Relaxed structures from a DFT study of H on N's site at the threading mixed (a+c) dislocation in GaN (P63mc)

They can include metastable forms and reference structures, such as a clean host or a free molecule. Learned potentials proposed many of the starting structures, and made any amorphous part.

The defect in the dipole's cell (Ga336HN335, charge -1, net moment 1 μB), relaxed in r2SCAN:
672
Lattice="19.2073 -19.3712 2.4399 18.9034 19.3712 -3.2153 0 0 10.3674" pbc="T T T"
N 13.818 11.993 -1.967
N 21.743 9.207 -1.765
N 17.029 11.966 -1.77
N 23.377 11.987 -1.776
N 20.224 11.971 -1.71
N 15.626 14.808 -1.639
N 18.818 14.753 -1.579
N 21.979 14.755 -1.596
Ga 28.059 7.439 -1.539
Ga 13.735 10.122 -1.436
Ga 26.475 10.156 -1.381
N 20.668 17.533 -1.385
N 17.492 17.559 -1.371
Ga 15.326 7.272 -1.331
Ga 26.629 4.708 -1.186
Ga 24.932 7.418 -1.225
Ga 16.941 10.098 -1.202
Ga 23.33 10.151 -1.172
Ga 15.424 12.922 -1.165
Ga 24.971 12.911 -1.173
Ga 18.572 7.338 -1.119
Ga 21.776 7.382 -1.09
Ga 20.152 10.122 -1.114
Ga 18.634 12.887 -1.052
Ga 21.819 12.901 -1.053
Ga 23.509 4.65 -0.984
Ga 20.336 4.608 -0.933
Ga 17.242 15.679 -0.896
Ga 20.422 15.667 -0.882
Ga 25.422 1.93 -0.795
Ga 32.202 1.206 -0.656
Ga 22.272 1.871 -0.696
Ga 19.112 18.443 -0.664
Ga 35.349 0.948 -0.612
N 32.582 4.77 -0.404
N 7.097 4.652 -0.265
Ga 12.849 0.54 -0.131
Ga 34.171 3.751 -0.136
N 10.372 4.583 -0.088
Ga 9.891 0.845 0.041
N 8.881 7.412 -0.039
Ga 3.589 0.92 0.075
Ga 6.749 0.917 0.056
N 29.564 4.798 0.215
N 10.553 10.227 0.162
Ga 16.776 -3.803 0.288
Ga 5.461 3.702 0.277
Ga 8.669 3.673 0.349
N 12.14 7.32 0.273
N 13.752 4.395 0.444
N 27.996 7.469 0.401
Ga 7.228 6.484 0.466
N 13.775 10.132 0.53
N 31.732 -4.521 0.558
Ga 11.94 3.58 0.58
N 15.356 7.258 0.639
N 26.428 10.181 0.563
N 12.21 -4.779 0.716
Ga 31.198 4.076 0.677
Ga 10.442 6.424 0.674
N 24.906 7.418 0.72
Ga 15.402 -6.597 0.812
N 26.596 4.696 0.755
Ga 29.621 6.598 0.849
N 18.585 7.318 0.843
N 16.958 10.099 0.762
N 20.148 10.126 0.842
N 23.305 10.163 0.777
N 15.446 12.939 0.8
N 24.926 12.945 0.775
N 10.66 -7.446 0.873
N 17.126 4.494 0.927
N 21.772 7.374 0.863
Ga 12.111 9.208 0.945
N 18.629 12.906 0.907
N 21.793 12.925 0.899
Ga 31.422 -6.33 1.014
N 20.355 4.579 1.025
N 23.509 4.635 0.965
Ga 28.039 9.267 1.042
N 33.507 -1.715 1.077
N 28.632 2.017 1.054
Ga 13.691 6.289 1.065
N 17.241 15.72 1.058
N 20.394 15.704 1.071
N 7.577 -7.394 1.234
Ga 13.849 -4.064 1.172
N 25.431 1.918 1.158
Ga 13.767 12.012 1.245
Ga 12.29 -6.591 1.322
N 9.245 -4.671 1.267
N 30.287 -0.516 1.257
N 35.369 1.005 1.348
N 32.241 1.306 1.284
N 15.991 1.646 1.335
N 19.141 1.781 1.3
N 22.291 1.844 1.259
Ga 28.204 3.843 1.335
Ga 26.517 6.532 1.276
Ga 15.319 9.147 1.266
Ga 24.904 9.245 1.332
N 19.083 18.489 1.29
N 27.188 -0.73 1.367
Ga 16.973 6.385 1.427
Ga 18.547 9.184 1.447
Ga 10.711 -9.25 1.482
N 6.195 -4.612 1.511
Ga 33.212 -3.624 1.467
N 24.148 -0.9 1.511
Ga 20.205 6.444 1.546
Ga 23.382 6.484 1.494
Ga 21.746 9.219 1.467
Ga 16.997 11.959 1.451
Ga 20.206 11.966 1.518
Ga 23.377 11.986 1.459
N 11.206 -1.987 1.559
N 21.023 -0.957 1.595
Ga 15.571 3.523 1.568
Ga 25.122 3.761 1.614
Ga 18.788 14.736 1.646
Ga 21.958 14.742 1.635
Ga 15.589 14.777 1.58
N 8.076 -1.849 1.694
N 14.748 -1.366 1.685
N 17.868 -1.053 1.688
Ga 18.798 3.651 1.723
Ga 21.986 3.704 1.724
Ga 9.187 -6.51 1.776
Ga 10.846 -3.826 1.846
N 26.004 -3.639 1.792
N 28.984 -3.359 1.786
N 4.925 -1.832 1.785
Ga 35.154 -0.884 1.8
Ga 32.09 -0.644 1.844
N 12.826 0.572 1.798
N 34.151 3.841 1.8
Ga 20.641 17.511 1.842
N 22.928 -3.704 1.852
Ga 23.923 0.97 1.949
Ga 27.082 1.109 1.854
Ga 30.352 1.44 1.924
Ga 17.472 17.524 1.853
N 19.823 -3.749 1.968
Ga 28.844 -1.48 1.995
N 3.616 0.944 2.03
N 6.773 0.944 2.011
N 9.904 0.886 1.992
Ga 20.772 0.915 2.023
N 23.085 -14.723 2.132
N 21.607 -6.495 2.14
N 24.796 -6.46 2.102
Ga 7.794 -3.709 2.144
Ga 17.644 0.835 2.075
Ga 33.85 1.982 2.113
N 19.911 -14.731 2.194
N 23.272 -9.233 2.233
N 28.037 -6.403 2.243
N 16.749 -3.885 2.224
Ga 25.781 -1.756 2.206
Ga 14.647 0.581 2.236
N 5.487 3.726 2.235
N 21.639 -11.987 2.261
N 24.841 -11.964 2.252
N 20.095 -9.26 2.334
N 26.497 -9.194 2.307
N 18.467 -6.548 2.339
Ga 4.672 -3.692 2.282
Ga 22.648 -1.833 2.292
N 8.698 3.707 2.311
N 16.788 -14.679 2.375
N 18.482 -11.985 2.418
Ga 19.512 -1.884 2.39
Ga 12.874 -1.394 2.396
Ga 9.716 -1 2.39
N 7.251 6.502 2.426
Ga 27.622 -4.519 2.473
Ga 16.37 -2.04 2.508
Ga 3.375 -0.923 2.521
Ga 6.542 -0.927 2.469
N 11.967 3.603 2.535
N 31.077 3.766 2.487
Ga 19.627 -18.459 2.553
N 16.945 -9.269 2.597
Ga 21.429 -4.63 2.629
Ga 24.534 -4.585 2.567
N 10.475 6.44 2.64
Ga 21.491 -15.687 2.734
N 15.348 -11.949 2.733
Ga 11.566 1.707 2.721
Ga 8.396 1.826 2.74
Ga 5.229 1.856 2.729
Ga 18.347 -15.693 2.84
Ga 23.229 -7.376 2.794
N 15.344 -6.57 2.751
Ga 18.361 -4.693 2.821
Ga 2.061 1.844 2.754
Ga 32.687 4.669 2.844
N 29.56 6.536 2.786
Ga 20.073 -12.93 2.934
Ga 23.238 -12.905 2.852
Ga 21.704 -10.159 2.917
Ga 24.887 -10.117 2.899
Ga 20.083 -7.422 2.915
Ga 26.445 -7.318 2.857
N 12.138 9.2 2.919
N 13.8 -9.25 2.992
N 31.459 -6.337 2.968
N 13.729 -3.782 2.99
Ga 7.115 4.628 2.956
N 13.747 6.294 3.044
N 27.99 9.238 2.982
Ga 18.558 -10.179 3.098
Ga 28.108 -10.088 3.058
Ga 10.37 4.543 3.123
Ga 16.947 -12.908 3.163
N 12.22 -11.904 3.174
Ga 16.97 -7.454 3.21
Ga 29.766 -7.242 3.236
N 26.464 6.486 3.219
Ga 8.868 7.406 3.175
N 15.363 9.13 3.236
N 13.837 11.973 3.213
N 12.228 -6.532 3.261
Ga 15.312 -4.733 3.309
N 28.107 3.745 3.274
N 24.878 9.227 3.278
Ga 15.424 -10.159 3.428
N 10.655 -9.213 3.423
N 33.285 -3.554 3.419
N 17.004 6.362 3.391
N 23.353 6.451 3.444
N 18.569 9.175 3.407
N 21.744 9.207 3.419
Ga 10.516 10.242 3.366
N 17.038 11.96 3.415
N 23.378 11.987 3.408
N 15.54 3.518 3.518
Ga 29.71 4.737 3.464
N 20.2 6.419 3.503
Ga 12.092 7.308 3.48
N 20.228 11.969 3.474
N 15.687 14.8 3.539
Ga 13.845 -12.818 3.572
N 25.064 3.702 3.56
Ga 28.059 7.441 3.645
N 18.839 14.751 3.604
N 21.987 14.755 3.587
Ga 13.849 -7.457 3.654
N 9.127 -6.466 3.719
N 18.768 3.616 3.683
N 21.943 3.66 3.678
Ga 13.775 4.421 3.674
Ga 13.741 10.115 3.741
Ga 12.281 -10.12 3.849
N 10.749 -3.74 3.781
N 35.144 -0.832 3.753
N 32.104 -0.627 3.782
N 27.039 1.031 3.814
Ga 26.475 10.156 3.803
N 20.674 17.533 3.799
N 17.506 17.558 3.813
Ga 29.457 -3.409 3.887
N 28.852 -1.541 3.931
N 23.87 0.915 3.905
N 30.297 1.334 3.869
Ga 15.327 7.268 3.852
Ga 12.36 -4.733 3.962
Ga 31.601 -4.417 3.985
N 17.6 0.789 4.025
N 20.724 0.864 3.976
Ga 26.63 4.711 3.999
Ga 24.932 7.418 3.959
Ga 16.943 10.094 3.981
Ga 23.33 10.151 4.012
Ga 15.432 12.922 4.009
Ga 24.972 12.912 4.01
Ga 10.727 -7.425 4.117
N 7.728 -3.658 4.089
N 33.849 2.061 4.067
Ga 17.09 4.545 4.141
Ga 18.572 7.336 4.065
Ga 21.776 7.382 4.094
Ga 20.153 10.121 4.07
Ga 18.639 12.886 4.13
Ga 21.821 12.901 4.13
N 4.624 -3.65 4.232
N 22.606 -1.886 4.246
N 25.752 -1.816 4.162
N 14.61 0.549 4.169
Ga 23.508 4.652 4.201
N 19.465 -1.942 4.344
Ga 33.504 -1.776 4.297
N 12.822 -1.325 4.331
N 9.659 -0.947 4.349
Ga 28.595 2.072 4.284
Ga 20.336 4.608 4.251
Ga 17.268 15.676 4.286
Ga 20.433 15.667 4.302
N 6.487 -0.878 4.424
Ga 25.422 1.937 4.393
N 19.651 -18.428 4.51
Ga 7.603 -7.393 4.476
Ga 9.276 -4.696 4.512
N 24.573 -4.609 4.522
N 27.823 -4.469 4.474
N 16.369 -2.121 4.457
N 3.332 -0.879 4.474
Ga 30.306 -0.558 4.545
Ga 32.205 1.211 4.521
Ga 19.121 1.824 4.526
Ga 22.273 1.872 4.488
Ga 19.118 18.443 4.52
N 21.397 -4.671 4.579
Ga 27.267 -0.756 4.642
Ga 35.351 0.948 4.573
Ga 15.974 1.721 4.557
N 21.512 -15.663 4.688
N 23.215 -7.386 4.749
Ga 6.188 -4.626 4.748
Ga 24.157 -0.872 4.74
N 11.505 1.79 4.678
N 2.018 1.887 4.708
N 5.188 1.898 4.684
N 8.358 1.875 4.696
N 18.356 -15.658 4.79
N 23.251 -12.886 4.807
N 26.474 -7.303 4.82
N 18.287 -4.753 4.764
Ga 11.155 -2.074 4.793
Ga 21.015 -0.921 4.824
N 32.582 4.769 4.781
N 20.069 -12.911 4.884
N 21.692 -10.155 4.869
N 24.901 -10.105 4.858
N 20.039 -7.441 4.862
Ga 8.045 -1.882 4.921
Ga 14.724 -1.285 4.924
Ga 17.856 -0.993 4.911
N 7.098 4.653 4.918
N 18.525 -10.177 5.043
N 28.135 -10.089 5.025
Ga 26.171 -3.605 5.018
Ga 4.897 -1.853 5.014
Ga 34.175 3.754 5.049
N 16.921 -12.881 5.105
Ga 22.959 -3.67 5.084
Ga 12.849 0.54 5.052
N 10.372 4.584 5.096
N 8.882 7.415 5.144
N 16.901 -7.485 5.153
N 29.775 -7.245 5.207
N 15.194 -4.825 5.245
Ga 19.829 -3.711 5.203
Ga 9.891 0.846 5.224
Ga 6.749 0.917 5.24
Ga 18.102 -17.524 5.26
Ga 24.804 -6.415 5.321
Ga 3.589 0.921 5.258
N 10.555 10.232 5.343
Ga 19.963 -14.766 5.428
Ga 23.12 -14.747 5.36
N 15.369 -10.174 5.369
Ga 21.618 -6.465 5.37
Ga 28.083 -6.271 5.436
N 29.562 4.788 5.403
N 13.78 -12.855 5.511
Ga 21.672 -11.994 5.494
Ga 24.856 -11.961 5.477
Ga 23.286 -9.21 5.462
Ga 26.501 -9.153 5.525
Ga 16.779 -3.803 5.472
Ga 5.462 3.703 5.46
Ga 8.669 3.673 5.532
N 12.14 7.321 5.456
Ga 16.864 -14.73 5.615
Ga 20.126 -9.248 5.57
N 13.774 -7.492 5.593
Ga 18.493 -6.519 5.579
N 13.752 4.396 5.628
Ga 7.229 6.485 5.649
N 27.996 7.464 5.585
Ga 18.535 -12.002 5.657
N 13.775 10.132 5.714
N 26.429 10.179 5.747
N 12.219 -10.148 5.788
Ga 16.994 -9.28 5.839
Ga 11.94 3.58 5.763
N 15.356 7.258 5.823
N 12.211 -4.779 5.899
N 31.818 -4.535 5.863
Ga 31.198 4.069 5.86
N 26.604 4.682 5.942
Ga 10.443 6.424 5.857
N 24.909 7.413 5.904
N 16.958 10.099 5.946
Ga 15.415 -11.987 5.975
Ga 15.404 -6.597 5.996
Ga 29.62 6.592 6.033
N 18.587 7.318 6.027
N 21.776 7.37 6.047
N 20.149 10.125 6.026
N 23.307 10.161 5.961
N 15.444 12.94 5.981
N 24.927 12.944 5.959
N 10.661 -7.445 6.056
N 17.128 4.494 6.111
Ga 12.11 9.208 6.127
N 18.629 12.906 6.09
N 21.793 12.924 6.083
Ga 13.858 -9.282 6.236
Ga 31.469 -6.323 6.194
N 28.645 1.983 6.24
N 20.358 4.577 6.209
N 23.518 4.625 6.151
Ga 13.692 6.288 6.249
Ga 28.039 9.264 6.225
N 17.238 15.718 6.246
N 33.537 -1.725 6.254
N 25.457 1.886 6.349
N 20.393 15.704 6.256
Ga 12.289 -11.946 6.417
N 7.578 -7.393 6.418
Ga 13.85 -4.064 6.356
N 22.3 1.838 6.444
Ga 13.782 11.996 6.437
Ga 12.291 -6.591 6.505
N 9.247 -4.671 6.451
N 30.294 -0.659 6.476
N 35.366 1.003 6.533
N 32.221 1.263 6.466
N 15.993 1.646 6.518
N 19.145 1.78 6.484
Ga 28.208 3.819 6.522
Ga 26.519 6.523 6.46
Ga 15.321 9.145 6.451
Ga 24.905 9.241 6.516
N 19.082 18.489 6.474
Ga 33.278 -3.644 6.645
N 27.28 -0.83 6.596
Ga 16.974 6.385 6.611
Ga 18.547 9.184 6.631
Ga 16.998 11.959 6.632
Ga 23.377 11.985 6.642
Ga 10.712 -9.249 6.666
N 6.198 -4.612 6.694
N 11.207 -1.987 6.743
N 24.171 -0.911 6.694
Ga 20.207 6.443 6.73
Ga 23.386 6.477 6.678
Ga 21.747 9.217 6.651
Ga 20.206 11.965 6.701
N 21.034 -0.96 6.78
Ga 15.573 3.522 6.753
Ga 25.133 3.741 6.798
Ga 18.787 14.735 6.831
Ga 21.958 14.741 6.819
Ga 15.589 14.775 6.768
N 8.077 -1.849 6.877
N 14.751 -1.366 6.869
N 17.873 -1.054 6.871
Ga 18.801 3.65 6.907
Ga 21.991 3.7 6.908
Ga 9.188 -6.51 6.96
Ga 10.847 -3.826 7.03
N 22.965 -3.704 7.037
N 26.122 -3.667 6.993
N 4.928 -1.831 6.969
Ga 35.165 -0.888 6.982
Ga 32.112 -0.686 7.03
N 12.827 0.572 6.982
Ga 27.114 1.052 7.038
N 34.145 3.829 6.983
Ga 17.471 17.524 7.038
Ga 20.641 17.511 7.026
H 28.861 -3.391 7.077
Ga 23.933 0.959 7.134
Ga 30.349 1.406 7.108
N 18.062 -17.47 7.215
N 19.838 -3.749 7.152
N 3.616 0.944 7.214
N 6.774 0.943 7.194
N 9.905 0.886 7.175
Ga 20.777 0.914 7.207
N 23.086 -14.721 7.315
N 21.615 -6.494 7.323
N 24.809 -6.462 7.281
Ga 7.795 -3.709 7.327
Ga 28.907 -1.651 7.28
Ga 17.647 0.834 7.258
Ga 33.835 1.968 7.294
N 19.913 -14.73 7.378
N 21.641 -11.985 7.444
N 24.845 -11.957 7.435
N 23.277 -9.228 7.417
N 28.086 -6.342 7.424
N 16.756 -3.885 7.408
Ga 25.793 -1.784 7.388
Ga 14.649 0.58 7.42
N 5.487 3.725 7.418
N 20.098 -9.258 7.517
N 26.511 -9.177 7.488
N 18.471 -6.547 7.523
Ga 4.676 -3.692 7.466
Ga 22.66 -1.835 7.477
N 8.699 3.706 7.495
N 16.791 -14.676 7.559
N 18.483 -11.983 7.602
Ga 19.519 -1.884 7.573
Ga 12.876 -1.394 7.579
Ga 9.717 -1 7.574
N 7.25 6.499 7.61
Ga 19.628 -18.459 7.737
Ga 24.583 -4.586 7.733
Ga 16.373 -2.04 7.691
Ga 3.378 -0.923 7.704
Ga 6.543 -0.927 7.653
N 11.968 3.602 7.718
N 31.08 3.756 7.671
N 16.946 -9.268 7.781
Ga 21.449 -4.628 7.81
Ga 27.726 -4.489 7.817
N 10.476 6.438 7.824
Ga 21.492 -15.686 7.918
N 15.348 -11.949 7.917
N 15.346 -6.57 7.934
Ga 11.567 1.706 7.905
Ga 2.06 1.843 7.938
Ga 8.396 1.825 7.923
Ga 5.229 1.856 7.913
Ga 18.348 -15.692 8.024
Ga 23.24 -12.901 8.035
Ga 23.238 -7.372 7.978
Ga 26.464 -7.295 8.018
Ga 18.369 -4.692 8.004
Ga 32.686 4.667 8.027
N 29.56 6.533 7.97
Ga 20.075 -12.928 8.118
Ga 21.707 -10.157 8.1
Ga 24.895 -10.107 8.078
Ga 20.087 -7.419 8.098
Ga 7.114 4.626 8.139
N 12.139 9.198 8.101
Ga 28.111 -10.087 8.241
N 13.8 -9.251 8.176
N 31.455 -6.356 8.163
N 13.731 -3.782 8.173
N 13.748 6.294 8.227
N 27.99 9.237 8.165
Ga 16.948 -12.906 8.347
Ga 18.56 -10.177 8.282
Ga 10.371 4.542 8.307
N 12.219 -11.907 8.358
Ga 16.972 -7.453 8.394
Ga 29.756 -7.248 8.416
N 12.228 -6.533 8.445
N 26.464 6.484 8.402
Ga 8.867 7.4 8.36
N 15.358 9.138 8.419
Ga 15.316 -4.733 8.492
N 28.107 3.736 8.459
N 24.878 9.226 8.462
Ga 15.425 -10.158 8.612
N 10.655 -9.214 8.607
N 33.285 -3.55 8.598
Ga 29.71 4.733 8.645
N 17.002 6.365 8.575
N 23.353 6.449 8.627
N 18.566 9.177 8.59
Ga 10.515 10.223 8.556
N 15.54 3.518 8.701
N 25.066 3.694 8.742
N 20.2 6.419 8.686
Ga 12.094 7.305 8.665
Ga 13.845 -12.819 8.756
Ga 13.85 -7.457 8.837
N 9.127 -6.467 8.903
N 35.142 -0.835 8.938
N 18.768 3.616 8.866
N 21.943 3.658 8.861
Ga 13.776 4.421 8.858
Ga 12.281 -10.122 9.033
Ga 31.64 -4.521 9.036
N 10.749 -3.741 8.964
N 32.107 -0.632 8.967
N 27.044 1.009 8.986
N 30.279 1.309 9.033
Ga 12.362 -4.733 9.146
N 23.869 0.908 9.088
N 28.882 -1.714 9.226
N 17.599 0.789 9.208
N 20.723 0.863 9.159
N 33.843 2.057 9.245
Ga 10.727 -7.426 9.301
N 7.728 -3.658 9.273
N 25.74 -1.836 9.337
Ga 17.09 4.547 9.325
N 4.624 -3.65 9.416
N 22.601 -1.891 9.429
N 14.61 0.549 9.352
N 19.462 -1.943 9.527
Ga 33.503 -1.777 9.488
N 12.822 -1.325 9.514
N 9.659 -0.947 9.533
Ga 28.589 2.067 9.472
N 16.368 -2.121 9.64
N 6.487 -0.879 9.608
N 19.651 -18.427 9.693
Ga 7.603 -7.394 9.66
Ga 9.276 -4.697 9.695
N 24.542 -4.631 9.686
N 27.756 -4.549 9.748
N 3.331 -0.88 9.658
Ga 30.301 -0.564 9.705
Ga 15.974 1.721 9.741
Ga 19.12 1.824 9.71
N 21.385 -4.677 9.758
Ga 27.258 -0.769 9.809
N 21.51 -15.664 9.872
N 23.206 -7.394 9.933
N 18.282 -4.755 9.947
Ga 6.188 -4.626 9.932
Ga 24.151 -0.875 9.928
N 11.505 1.79 9.862
N 2.017 1.886 9.892
N 5.187 1.897 9.868
N 8.358 1.874 9.88
N 18.354 -15.659 9.973
N 23.247 -12.89 9.99
N 24.892 -10.117 10.037
N 20.034 -7.444 10.046
N 26.445 -7.339 9.985
Ga 11.155 -2.075 9.977
Ga 21.011 -0.922 10.008
N 20.067 -12.913 10.067
N 21.688 -10.159 10.052
Ga 8.045 -1.882 10.104
Ga 14.723 -1.285 10.107
Ga 17.854 -0.993 10.095
N 18.522 -10.179 10.227
N 28.131 -10.096 10.209
Ga 26.089 -3.609 10.223
Ga 4.897 -1.853 10.198
N 16.918 -12.885 10.289
N 16.899 -7.486 10.336
Ga 22.942 -3.676 10.267
Ga 29.325 -3.489 10.277
Ga 18.1 -17.525 10.443
N 29.761 -7.264 10.388
N 15.192 -4.826 10.428
Ga 19.823 -3.713 10.386
Ga 23.119 -14.749 10.544
Ga 24.79 -6.427 10.508
Ga 19.961 -14.768 10.612
N 15.368 -10.175 10.553
Ga 23.281 -9.217 10.646
Ga 21.611 -6.468 10.555
N 13.779 -12.857 10.695
Ga 21.67 -11.997 10.677
Ga 24.852 -11.969 10.66
Ga 26.486 -9.178 10.71
Ga 28.035 -6.387 10.657
Ga 16.859 -14.736 10.798
Ga 18.533 -12.005 10.841
Ga 20.123 -9.25 10.754
N 13.773 -7.493 10.777
Ga 18.491 -6.52 10.763
N 12.218 -10.149 10.972
Ga 16.993 -9.281 11.023
Ga 15.414 -11.989 11.158
Ga 13.857 -9.283 11.42
Ga 12.288 -11.948 11.6
N 18.061 -17.471 12.398
